Relaxed structures: Fddd TiSi2(111) on Pnma CaSnO3(001)

2 cells of TiSi2(111) on 1 of CaSnO3(001), with [01-1] along [100]; the film is strained by +3.9% and −4.2% in the plane and +0.7% along its normal. The learned potential PET-MAD placed the film on the substrate, for up to three pairs of terminations. DFT then relaxed up to 6 Å on each side of the interface, with the rest of the substrate held and the rest of the film rigid, and the same atoms of each slab alone.

The interface (14 Ca, 42 O, 32 Si, 14 Sn and 16 Ti atoms), relaxed in r2SCAN+rVV10:
118
Lattice="5.6828 0 0 0 7.8854 0 0 0 48" pbc="T T F"
O 1.856 0.077 6.945
O 1.857 3.865 6.946
O 5.346 5.914 7.159
Ca 2.968 5.916 7.425
Ca 2.935 1.973 7.695
Sn 0.146 4.022 7.889
Sn 0.145 7.806 7.887
O 5.314 1.972 7.956
O 3.999 4.301 8.873
O 4.001 7.527 8.873
O 1.009 4.285 9.684
O 1.01 7.541 9.684
O 2.567 1.97 9.966
Sn 2.828 3.944 10.559
Ca 5.336 5.914 10.572
Sn 2.829 7.883 10.558
Ca 0.265 1.972 10.654
O 3.052 5.915 11.133
O 4.504 0.44 11.685
O 4.503 3.503 11.686
O 1.7 0.425 12.253
O 1.7 3.517 12.253
O 0.218 5.914 12.77
Sn 0 0 13.34
Ca 3.147 1.971 13.262
Sn 0 3.943 13.34
Ca 2.535 5.914 13.417
O 5.465 1.971 13.909
O 3.982 4.368 14.426
O 3.982 7.46 14.426
O 1.141 4.368 15.008
O 1.141 7.46 15.008
O 2.624 1.971 15.525
Ca 5.377 5.914 16.017
Sn 2.841 0 16.095
Sn 2.841 3.943 16.095
Ca 0.306 1.971 16.172
O 3.059 5.914 16.664
O 4.542 0.425 17.181
O 4.542 3.517 17.181
O 1.7 0.425 17.763
O 1.7 3.517 17.763
O 0.218 5.914 18.28
Sn 0 0 18.85
Ca 3.147 1.971 18.772
Sn 0 3.943 18.85
Ca 2.535 5.914 18.927
O 5.465 1.971 19.419
O 3.982 4.368 19.936
O 3.982 7.46 19.936
O 1.145 4.403 20.492
O 1.128 7.424 20.509
O 2.623 1.969 21.027
Sn 2.835 3.959 21.586
Ca 5.436 5.885 21.642
Sn 2.828 7.878 21.567
Ca 0.274 1.998 21.674
O 3.073 5.926 22.221
O 4.496 3.521 22.748
O 4.47 0.46 22.764
O 1.572 3.521 23.125
O 1.609 0.394 23.177
Ca 3.007 2.004 24.085
O 0.154 5.934 24.051
Sn 5.648 0.088 24.438
Sn 5.66 3.883 24.499
Ca 2.621 6.046 24.487
O 3.369 3.944 25.333
O 3.287 0.166 25.504
Si 3.035 3.972 26.932
Si 3.404 0.519 27.121
O 2.969 5.694 27.087
Si 0.131 0.276 27.296
Si 0.548 4.204 27.734
Ti 1.762 2.062 28.213
Ti 4.574 6.014 28.166
Ti 1.753 6.524 28.841
Ti 4.561 2.623 28.95
Si 5.573 0.288 29.622
Si 2.611 4.181 29.573
Si 2.749 1.028 30.245
Si 5.564 4.972 30.274
Si 0.867 2.666 30.622
Si 3.684 6.613 30.575
Si 3.765 3.39 31.535
Si 0.926 7.311 31.561
Ti 4.679 1.045 31.896
Ti 1.829 4.981 31.913
Ti 1.884 1.748 32.797
Ti 4.726 5.691 32.797
Si 5.64 3.338 33.143
Si 2.799 7.281 33.143
Si 5.652 0.147 34.05
Si 2.81 4.089 34.05
Si 3.837 1.796 34.376
Si 0.996 5.739 34.376
Si 1.006 2.549 35.278
Si 3.848 6.492 35.278
Ti 1.925 0.198 35.627
Ti 4.766 4.141 35.627
Ti 4.843 0.914 36.508
Ti 2.002 4.856 36.508
Si 2.871 2.496 36.849
Si 0.03 6.439 36.849
Si 0.127 3.253 37.783
Si 2.968 7.196 37.783
Si 1.113 0.922 38.124
Si 3.954 4.865 38.124
Si 4.013 1.691 38.81
Si 1.171 5.634 38.81
Ti 2.065 3.252 39.443
Ti 4.906 7.195 39.443
Ti 4.981 3.909 40.218
Ti 2.139 7.852 40.218
Si 0.355 1.616 40.614
Si 3.196 5.558 40.614
Si 3.722 1.741 41.133
Si 0.88 5.684 41.133

The strained slab of Fddd TiSi2(111) alone (32 Si and 16 Ti atoms), relaxed in r2SCAN+rVV10:
48
Lattice="5.6828 0 0 0 7.8854 0 0 0 26.88" pbc="T T F"
Si 0.134 0.196 6.437
Si 2.975 4.139 6.437
Si 0.668 4.296 7.05
Si 3.509 0.353 7.05
Ti 1.704 1.985 7.377
Ti 4.545 5.928 7.377
Ti 4.592 2.648 8.197
Ti 1.751 6.59 8.197
Si 5.552 0.328 8.777
Si 2.711 4.271 8.777
Si 2.711 1.032 9.503
Si 5.552 4.975 9.503
Si 0.87 2.693 9.849
Si 3.712 6.635 9.849
Si 3.763 3.397 10.778
Si 0.922 7.34 10.778
Ti 4.665 1.05 11.109
Ti 1.823 4.993 11.109
Ti 1.886 1.773 12.023
Ti 4.728 5.716 12.023
Si 5.642 3.363 12.37
Si 2.801 7.306 12.37
Si 5.654 0.172 13.277
Si 2.813 4.114 13.277
Si 3.839 1.821 13.602
Si 0.998 5.764 13.602
Si 1.009 2.574 14.505
Si 3.85 6.516 14.505
Ti 1.927 0.223 14.853
Ti 4.768 4.165 14.853
Ti 4.845 0.939 15.735
Ti 2.004 4.881 15.735
Si 2.873 2.521 16.075
Si 0.032 6.464 16.075
Si 0.129 3.278 17.01
Si 2.971 7.221 17.01
Si 1.115 0.947 17.351
Si 3.956 4.89 17.351
Si 4.015 1.716 18.036
Si 1.173 5.659 18.036
Ti 2.067 3.277 18.669
Ti 4.908 7.22 18.669
Ti 4.983 3.934 19.444
Ti 2.141 7.877 19.444
Si 0.357 1.641 19.841
Si 3.199 5.583 19.841
Si 3.724 1.766 20.36
Si 0.883 5.709 20.36
